Relaxed crystal structures

Hf2BN (Cmcm), relaxed in PBE:
{"group": "Cmcm", "cell": {"a": 3.343, "b": 18.68, "c": 3.188}, "sites": [["Hf", "4c", 0, 0.0722, 0.25], ["Hf", "4c", 0, 0.3074, 0.25], ["B", "4c", 0, 0.4756, 0.25], ["N", "4c", 0, 0.1902, 0.25]]}

Hf3B2N2 (R-3m), relaxed in PBE:
{"group": "R-3m", "cell": {"a": 3.179, "c": 26.436}, "sites": [["Hf", "3a", 0, 0, 0], ["Hf", "6c", 0, 0, 0.4353], ["B", "6c", 0, 0, 0.166], ["N", "6c", 0, 0, 0.2856]]}

Ta4B2N3 (P-6m2), relaxed in PBE:
{"group": "P-6m2", "cell": {"a": 3.001, "c": 11.99}, "sites": [["Ta", "2g", 0, 0, 0.1204], ["Ta", "2g", 0, 0, 0.362], ["N", "1c", "1/3", "2/3", 0], ["N", "2h", "1/3", "2/3", 0.2372], ["B", "1d", "1/3", "2/3", 0.5], ["B", "1f", "2/3", "1/3", 0.5]]}

Zr3B2N2 (R-3m), relaxed in PBE:
{"group": "R-3m", "cell": {"a": 3.21, "c": 26.725}, "sites": [["Zr", "3a", 0, 0, 0], ["Zr", "6c", 0, 0, 0.4349], ["B", "6c", 0, 0, 0.1661], ["N", "6c", 0, 0, 0.2855]]}

CeNiBN (P4/nmm), relaxed in PBE:
{"group": "P4/nmm", "origin": 2, "cell": {"a": 3.587, "c": 7.56}, "sites": [["Ni", "2a", 0.75, 0.25, 0], ["B", "2c", 0.25, 0.25, 0.1566], ["N", "2c", 0.25, 0.25, 0.351], ["Ce", "2c", 0.25, 0.25, 0.672]]}

CeTa2B2N2 (R-3m), relaxed in PBE:
{"group": "R-3m", "cell": {"a": 3.133, "c": 27.64}, "sites": [["Ce", "3a", 0, 0, 0], ["Ta", "6c", 0, 0, 0.4403], ["B", "6c", 0, 0, 0.1666], ["N", "6c", 0, 0, 0.271]]}

Hf7B4N5 (R-3m), relaxed in PBE:
{"group": "R-3m", "cell": {"a": 3.179, "c": 60.947}, "sites": [["Hf", "3a", 0, 0, 0], ["Hf", "6c", 0, 0, 0.3775], ["Hf", "6c", 0, 0, 0.4337], ["Hf", "6c", 0, 0, 0.1883], ["B", "6c", 0, 0, 0.0719], ["B", "6c", 0, 0, 0.2605], ["N", "6c", 0, 0, 0.3125], ["N", "6c", 0, 0, 0.1236], ["N", "3b", 0, 0, 0.5]]}
